Relaxed structures from a DFT study of interstitial Cl at the Lomer edge dislocation in Si (Fd-3m)

They can include metastable forms and reference structures, such as a clean host or a free molecule. Learned potentials proposed many of the starting structures, and made any amorphous part.

The defect in the dipole's cell (ClSi560, charge -1), relaxed in r2SCAN:
561
Lattice="19.118 -19.3038 -1.9265 19.1181 19.3038 1.9234 0 0 15.3992" pbc="T T T"
Si 19.2 -17.248 -0.001
Si 21.216 -15.866 -0.002
Si 17.392 -15.84 -0.002
Si 15.898 -11.674 -0.001
Si 19.632 -11.737 -0.002
Si 23.473 -11.736 -0.002
Si 12.126 -11.555 -0.002
Si 25.454 -10.374 -0.002
Si 14.051 -10.29 -0.002
Si 17.788 -10.313 -0.002
Si 21.558 -10.347 -0.002
Si 8.276 -6.474 -0.001
Si 12.122 -6.468 -0.002
Si 15.84 -6.297 -0.002
Si 19.546 -6.19 -0.002
Si 23.421 -6.186 -0.003
Si 27.394 -6.082 -0.006
Si 31.284 -6.04 -0.003
Si 10.198 -5.239 -0.002
Si 6.492 -5.026 -0.001
Si 13.905 -5.015 -0.002
Si 17.597 -4.802 -0.002
Si 21.423 -4.815 0.001
Si 25.348 -4.806 -0.004
Si 33.342 -4.739 -0.003
Si 29.332 -4.585 -0.003
Si 8.985 -1.257 -0.002
Si 11.359 -1.245 -0.002
Si 23.456 -1.104 0
Si 5.41 -0.767 -0.001
Si 14.885 -0.763 -0.001
Si 1.543 -0.71 -0.001
Si 18.6 -0.727 -0.01
Si 35.912 -0.665 -0.003
Si 26.827 -0.588 -0.008
Si 31.977 -0.545 -0.003
Cl 21.679 0.023 0.607
Si 18.851 -18.592 1.923
Si 17.58 -14.483 1.923
Si 21.396 -14.496 1.923
Si 19.533 -13.105 1.923
Si 23.397 -13.137 1.923
Si 15.831 -12.985 1.926
Si 10.195 -9.014 1.923
Si 14.056 -9.003 1.922
Si 17.791 -8.976 1.923
Si 21.561 -8.956 1.923
Si 25.46 -8.943 1.924
Si 29.323 -8.94 1.926
Si 8.261 -7.751 1.924
Si 12.128 -7.746 1.922
Si 15.902 -7.614 1.922
Si 19.641 -7.558 1.923
Si 23.486 -7.578 1.926
Si 27.397 -7.507 1.93
Si 10.199 -3.993 1.924
Si 6.582 -3.728 1.926
Si 13.814 -3.712 1.923
Si 17.41 -3.44 1.92
Si 21.261 -3.418 1.901
Si 33.474 -3.342 1.923
Si 29.35 -3.13 1.932
Si 8.503 -2.486 1.928
Si 11.885 -2.473 1.923
Si 4.988 -2.101 1.925
Si 15.41 -2.084 1.921
Si 19.217 -2.019 1.914
Si 35.575 -2.019 1.922
Si 27.131 -1.932 1.94
Si 31.583 -1.895 1.924
Si 7.935 1.894 1.924
Si 12.41 1.907 1.93
Si 3.938 2.021 1.924
Si 16.372 2.065 1.939
Si 24.087 2.057 1.913
Si 34.524 2.103 1.922
Si 27.62 2.462 1.92
Si 31.014 2.496 1.935
Si 10.178 3.116 1.926
Si 6.042 3.341 1.924
Si 14.292 3.367 1.93
Si 22.069 3.431 1.897
Si 25.681 3.695 1.918
Si 32.935 3.736 1.928
Si 29.304 3.988 1.923
Si 8.257 7.48 1.924
Si 12.121 7.487 1.925
Si 16.008 7.599 1.931
Si 19.861 7.571 1.927
Si 23.603 7.615 1.922
Si 27.373 7.74 1.921
Si 10.195 8.922 1.924
Si 14.038 8.952 1.926
Si 17.941 8.966 1.925
Si 21.715 8.982 1.923
Si 25.449 9.003 1.922
Si 29.307 9.007 1.921
Si 23.682 12.991 1.922
Si 16.113 13.139 1.924
Si 19.977 13.109 1.923
Si 18.115 14.499 1.923
Si 21.93 14.486 1.923
Si 25.321 -3.487 1.973
Si 23.279 -2.228 2.041
Si 20.08 2.256 2.044
Si 18.124 3.591 1.973
Si 19.199 -17.248 3.848
Si 21.216 -15.867 3.848
Si 17.39 -15.84 3.848
Si 19.631 -11.737 3.848
Si 23.473 -11.736 3.848
Si 12.126 -11.555 3.847
Si 14.051 -10.29 3.847
Si 17.789 -10.311 3.849
Si 21.557 -10.347 3.848
Si 8.276 -6.476 3.849
Si 12.122 -6.47 3.848
Si 15.84 -6.297 3.845
Si 19.552 -6.184 3.842
Si 23.414 -6.177 3.85
Si 10.198 -5.24 3.849
Si 13.905 -5.017 3.847
Si 17.597 -4.802 3.844
Si 21.418 -4.79 3.84
Si 33.342 -4.738 3.849
Si 9.006 -1.246 3.848
Si 11.388 -1.24 3.849
Si 5.412 -0.767 3.85
Si 14.98 -0.756 3.848
Si 1.542 -0.709 3.85
Si 18.836 -0.7 3.847
Si 22.743 -0.707 3.834
Si 35.906 -0.665 3.847
Si 26.676 -0.566 3.846
Si 31.966 -0.542 3.848
Si 7.547 0.543 3.849
Si 12.839 0.557 3.848
Si 3.605 0.667 3.849
Si 16.773 0.699 3.845
Si 20.626 0.74 3.835
Si 24.53 0.747 3.848
Si 34.099 0.769 3.847
Si 28.123 1.234 3.848
Si 30.506 1.246 3.847
Si 6.169 4.739 3.849
Si 21.901 4.794 3.837
Si 25.593 5.006 3.842
Si 29.305 5.237 3.847
Si 19.954 6.2 3.85
Si 23.659 6.291 3.84
Si 27.377 6.461 3.844
Si 31.228 6.472 3.846
Si 21.721 10.318 3.848
Si 25.454 10.288 3.847
Si 16.033 11.74 3.85
Si 19.877 11.742 3.849
Si 23.611 11.678 3.847
Si 22.12 15.842 3.848
Si 18.297 15.869 3.849
Si 20.312 17.251 3.848
Si 15.899 -11.672 3.85
Si 25.454 -10.375 3.85
Si 27.399 -6.089 3.874
Si 31.285 -6.039 3.851
Si 6.491 -5.028 3.851
Si 25.36 -4.821 3.905
Si 29.332 -4.587 3.858
Si 10.183 4.577 3.851
Si 14.187 4.759 3.858
Si 18.031 4.891 3.909
Si 33.021 5.034 3.853
Si 8.228 6.037 3.85
Si 12.137 6.049 3.852
Si 16.05 6.225 3.874
Si 14.05 10.381 3.852
Si 17.949 10.354 3.851
Si 12.131 11.824 3.851
Si 18.85 -18.592 5.773
Si 17.58 -14.483 5.772
Si 21.396 -14.496 5.773
Si 19.533 -13.105 5.772
Si 23.398 -13.138 5.772
Si 15.828 -12.988 5.773
Si 10.194 -9.016 5.773
Si 14.056 -9.003 5.772
Si 17.794 -8.971 5.77
Si 21.558 -8.956 5.773
Si 25.455 -8.94 5.774
Si 29.324 -8.942 5.781
Si 8.259 -7.754 5.773
Si 12.127 -7.747 5.773
Si 15.901 -7.613 5.771
Si 19.643 -7.553 5.77
Si 23.479 -7.576 5.776
Si 27.399 -7.514 5.791
Si 10.201 -3.992 5.773
Si 6.587 -3.723 5.774
Si 13.817 -3.713 5.772
Si 17.404 -3.449 5.77
Si 21.226 -3.43 5.771
Si 25.182 -3.358 5.78
Si 33.465 -3.338 5.773
Si 29.318 -3.113 5.774
Si 8.51 -2.479 5.773
Si 11.889 -2.475 5.773
Si 4.989 -2.101 5.774
Si 15.419 -2.093 5.77
Si 19.221 -2.051 5.766
Si 23.083 -2.04 5.774
Si 35.571 -2.018 5.772
Si 27.071 -1.906 5.776
Si 31.569 -1.893 5.773
Si 7.941 1.894 5.774
Si 12.44 1.9 5.775
Si 3.939 2.021 5.774
Si 16.425 2.038 5.775
Si 20.274 2.067 5.776
Si 24.08 2.09 5.767
Si 34.521 2.103 5.772
Si 27.616 2.471 5.771
Si 30.998 2.48 5.773
Si 10.193 3.111 5.774
Si 6.045 3.34 5.773
Si 14.331 3.351 5.774
Si 18.264 3.451 5.78
Si 22.098 3.451 5.771
Si 25.686 3.707 5.77
Si 32.922 3.725 5.773
Si 29.304 3.989 5.771
Si 8.257 7.479 5.776
Si 12.123 7.487 5.778
Si 16.006 7.606 5.794
Si 19.869 7.567 5.776
Si 23.601 7.609 5.768
Si 27.373 7.739 5.77
Si 10.195 8.921 5.779
Si 14.036 8.957 5.783
Si 17.945 8.963 5.775
Si 21.718 8.982 5.773
Si 25.447 8.999 5.769
Si 29.307 9.007 5.77
Si 23.681 12.99 5.774
Si 16.114 13.14 5.775
Si 19.978 13.109 5.774
Si 18.115 14.499 5.774
Si 21.93 14.486 5.773
Si 19.199 -17.248 7.698
Si 21.216 -15.867 7.697
Si 17.39 -15.84 7.697
Si 15.9 -11.67 7.695
Si 19.631 -11.737 7.697
Si 23.472 -11.737 7.697
Si 12.127 -11.554 7.697
Si 25.451 -10.374 7.698
Si 14.052 -10.288 7.697
Si 17.79 -10.308 7.696
Si 21.556 -10.347 7.698
Si 8.275 -6.476 7.697
Si 12.121 -6.47 7.697
Si 15.838 -6.299 7.697
Si 19.545 -6.189 7.697
Si 23.404 -6.173 7.698
Si 27.36 -6.051 7.7
Si 31.273 -6.032 7.698
Si 10.197 -5.24 7.697
Si 6.493 -5.026 7.698
Si 13.905 -5.017 7.697
Si 17.594 -4.806 7.696
Si 21.41 -4.801 7.696
Si 25.302 -4.753 7.702
Si 33.336 -4.737 7.697
Si 29.315 -4.576 7.698
Si 9.009 -1.245 7.697
Si 11.392 -1.24 7.698
Si 5.413 -0.767 7.699
Si 14.988 -0.761 7.696
Si 1.542 -0.709 7.699
Si 18.848 -0.713 7.693
Si 22.717 -0.685 7.694
Si 35.904 -0.665 7.696
Si 26.658 -0.554 7.695
Si 31.961 -0.541 7.697
Si 7.549 0.542 7.698
Si 12.849 0.552 7.697
Si 3.606 0.667 7.699
Si 16.788 0.686 7.694
Si 20.648 0.719 7.694
Si 24.517 0.759 7.693
Si 34.097 0.769 7.696
Si 28.116 1.237 7.696
Si 30.5 1.245 7.697
Si 10.191 4.573 7.698
Si 6.171 4.738 7.699
Si 14.207 4.747 7.698
Si 18.09 4.817 7.702
Si 21.909 4.809 7.697
Si 25.598 5.012 7.695
Si 33.017 5.028 7.697
Si 29.308 5.237 7.696
Si 8.232 6.034 7.699
Si 12.151 6.04 7.698
Si 16.092 6.184 7.7
Si 19.961 6.197 7.698
Si 23.667 6.299 7.696
Si 27.382 6.464 7.696
Si 31.23 6.473 7.696
Si 21.723 10.317 7.699
Si 25.452 10.284 7.697
Si 14.047 10.387 7.703
Si 17.954 10.352 7.7
Si 16.035 11.739 7.7
Si 19.879 11.742 7.699
Si 23.613 11.677 7.698
Si 12.129 11.826 7.704
Si 22.12 15.843 7.698
Si 18.294 15.87 7.698
Si 20.311 17.251 7.698
Si 18.851 -18.592 9.622
Si 17.58 -14.483 9.622
Si 21.395 -14.496 9.622
Si 19.533 -13.105 9.622
Si 23.397 -13.138 9.622
Si 15.832 -12.983 9.619
Si 10.195 -9.014 9.623
Si 14.056 -9.003 9.623
Si 17.791 -8.974 9.623
Si 21.558 -8.956 9.622
Si 25.453 -8.938 9.622
Si 29.321 -8.939 9.617
Si 8.261 -7.751 9.623
Si 12.128 -7.746 9.622
Si 15.901 -7.613 9.623
Si 19.64 -7.556 9.623
Si 23.478 -7.573 9.621
Si 27.393 -7.506 9.612
Si 10.2 -3.993 9.622
Si 6.587 -3.723 9.623
Si 13.815 -3.715 9.622
Si 17.4 -3.452 9.621
Si 21.22 -3.431 9.622
Si 25.175 -3.353 9.621
Si 33.464 -3.339 9.622
Si 29.316 -3.114 9.62
Si 8.51 -2.479 9.622
Si 11.888 -2.476 9.623
Si 4.989 -2.101 9.624
Si 15.417 -2.094 9.622
Si 19.215 -2.053 9.618
Si 23.072 -2.037 9.617
Si 35.57 -2.018 9.621
Si 27.068 -1.905 9.614
Si 31.568 -1.893 9.621
Si 7.942 1.893 9.623
Si 12.442 1.899 9.621
Si 3.939 2.021 9.624
Si 16.428 2.037 9.615
Si 20.283 2.064 9.616
Si 24.086 2.092 9.619
Si 34.521 2.103 9.62
Si 27.618 2.472 9.621
Si 30.999 2.48 9.621
Si 10.194 3.11 9.622
Si 6.045 3.34 9.623
Si 14.334 3.35 9.621
Si 18.271 3.445 9.622
Si 22.104 3.451 9.623
Si 25.69 3.71 9.622
Si 32.923 3.725 9.621
Si 29.305 3.99 9.622
Si 8.256 7.48 9.623
Si 12.126 7.482 9.621
Si 16.013 7.597 9.612
Si 19.871 7.563 9.623
Si 23.604 7.61 9.624
Si 27.374 7.738 9.623
Si 10.199 8.915 9.625
Si 14.042 8.95 9.619
Si 17.948 8.96 9.624
Si 21.719 8.98 9.623
Si 25.449 9 9.624
Si 29.307 9.007 9.622
Si 23.683 12.992 9.622
Si 16.11 13.142 9.623
Si 19.977 13.11 9.623
Si 18.113 14.499 9.623
Si 21.93 14.486 9.623
Si 19.201 -17.248 11.547
Si 21.216 -15.867 11.547
Si 17.392 -15.84 11.547
Si 15.898 -11.673 11.547
Si 19.631 -11.737 11.547
Si 23.473 -11.736 11.547
Si 12.126 -11.555 11.548
Si 25.454 -10.375 11.545
Si 14.051 -10.289 11.548
Si 17.788 -10.312 11.547
Si 21.557 -10.347 11.547
Si 8.275 -6.475 11.548
Si 12.121 -6.47 11.547
Si 15.838 -6.298 11.55
Si 23.407 -6.174 11.548
Si 27.385 -6.075 11.532
Si 31.282 -6.041 11.543
Si 10.197 -5.24 11.547
Si 6.49 -5.028 11.546
Si 13.904 -5.017 11.547
Si 17.594 -4.802 11.55
Si 25.338 -4.797 11.512
Si 33.34 -4.738 11.546
Si 29.329 -4.588 11.537
Si 9.005 -1.246 11.547
Si 11.388 -1.24 11.547
Si 5.412 -0.767 11.549
Si 14.978 -0.759 11.546
Si 1.542 -0.709 11.549
Si 18.831 -0.705 11.536
Si 22.733 -0.684 11.547
Si 35.906 -0.665 11.546
Si 26.677 -0.564 11.542
Si 31.965 -0.542 11.545
Si 7.547 0.542 11.547
Si 12.84 0.555 11.547
Si 3.605 0.667 11.549
Si 16.771 0.696 11.542
Si 20.634 0.717 11.546
Si 24.535 0.751 11.537
Si 34.099 0.769 11.545
Si 28.124 1.237 11.545
Si 30.507 1.247 11.547
Si 10.186 4.576 11.545
Si 6.17 4.738 11.548
Si 14.193 4.756 11.538
Si 18.052 4.866 11.509
Si 33.022 5.034 11.541
Si 29.308 5.238 11.546
Si 8.229 6.035 11.547
Si 12.143 6.044 11.544
Si 16.065 6.21 11.533
Si 27.38 6.461 11.55
Si 31.231 6.474 11.546
Si 21.721 10.318 11.546
Si 25.454 10.288 11.547
Si 14.049 10.381 11.544
Si 17.949 10.354 11.546
Si 16.032 11.74 11.547
Si 19.877 11.742 11.547
Si 23.611 11.677 11.546
Si 12.13 11.823 11.544
Si 22.12 15.843 11.548
Si 18.293 15.87 11.548
Si 20.311 17.251 11.547
Si 19.544 -6.189 11.55
Si 21.407 -4.793 11.551
Si 21.913 4.795 11.557
Si 25.596 5.005 11.552
Si 19.961 6.195 11.55
Si 23.666 6.294 11.552
Si 25.272 -3.441 13.441
Si 23.189 -2.172 13.359
Si 27.121 -1.928 13.449
Si 16.38 2.061 13.449
Si 20.163 2.201 13.357
Si 18.171 3.542 13.44
Si 18.853 -18.592 13.472
Si 17.58 -14.483 13.472
Si 21.395 -14.496 13.472
Si 19.533 -13.105 13.472
Si 23.397 -13.137 13.472
Si 15.829 -12.987 13.472
Si 10.195 -9.013 13.473
Si 14.056 -9.004 13.473
Si 17.791 -8.976 13.473
Si 21.56 -8.957 13.472
Si 25.459 -8.943 13.47
Si 29.323 -8.94 13.467
Si 8.261 -7.751 13.473
Si 12.128 -7.746 13.473
Si 15.901 -7.614 13.473
Si 19.641 -7.558 13.473
Si 23.485 -7.579 13.468
Si 27.398 -7.508 13.464
Si 10.198 -3.993 13.472
Si 6.581 -3.728 13.47
Si 13.812 -3.713 13.472
Si 17.405 -3.44 13.475
Si 21.23 -3.427 13.493
Si 33.471 -3.341 13.471
Si 29.344 -3.132 13.461
Si 8.502 -2.485 13.468
Si 11.884 -2.473 13.474
Si 4.987 -2.101 13.473
Si 15.407 -2.084 13.475
Si 19.211 -2.015 13.472
Si 35.574 -2.019 13.471
Si 31.579 -1.894 13.469
Si 7.937 1.893 13.472
Si 12.416 1.906 13.467
Si 3.938 2.021 13.474
Si 24.093 2.049 13.477
Si 34.524 2.103 13.47
Si 27.623 2.463 13.474
Si 31.015 2.495 13.461
Si 10.182 3.116 13.47
Si 6.043 3.341 13.473
Si 14.3 3.367 13.465
Si 22.097 3.439 13.501
Si 25.684 3.694 13.478
Si 32.935 3.736 13.465
Si 29.306 3.989 13.47
Si 8.257 7.479 13.472
Si 12.122 7.485 13.47
Si 16.007 7.6 13.464
Si 19.863 7.571 13.468
Si 23.603 7.615 13.473
Si 27.375 7.74 13.473
Si 10.196 8.92 13.47
Si 14.038 8.952 13.468
Si 17.941 8.966 13.47
Si 21.716 8.982 13.472
Si 25.449 9.003 13.472
Si 29.308 9.008 13.472
Si 23.68 12.99 13.471
Si 16.112 13.14 13.472
Si 19.977 13.109 13.472
Si 18.114 14.499 13.472
Si 21.929 14.486 13.472
Si 7.542 0.543 15.398
Si 12.782 0.563 15.398
Si 3.604 0.667 15.399
Si 16.627 0.724 15.391
Si 24.76 0.761 15.391
Si 34.106 0.768 15.395
Si 19.872 1.15 15.397
Si 28.199 1.25 15.397
Si 30.56 1.273 15.398
Si 10.183 4.576 15.398
Si 6.169 4.739 15.398
Si 14.188 4.758 15.397
Si 21.895 4.822 15.401
Si 18.042 4.876 15.394
Si 25.594 5.007 15.397
Si 33.019 5.03 15.396
Si 29.307 5.235 15.397
Si 8.229 6.037 15.398
Si 12.139 6.048 15.397
Si 16.056 6.219 15.394
Si 19.946 6.212 15.396
Si 23.665 6.3 15.397
Si 27.379 6.461 15.396
Si 31.229 6.472 15.396
Si 21.72 10.318 15.397
Si 25.454 10.289 15.397
Si 14.05 10.378 15.397
Si 17.949 10.353 15.398
Si 16.033 11.739 15.397
Si 19.876 11.742 15.397
Si 23.611 11.678 15.397
Si 12.132 11.822 15.396
Si 22.119 15.842 15.397
Si 18.295 15.869 15.397
Si 20.311 17.251 15.397
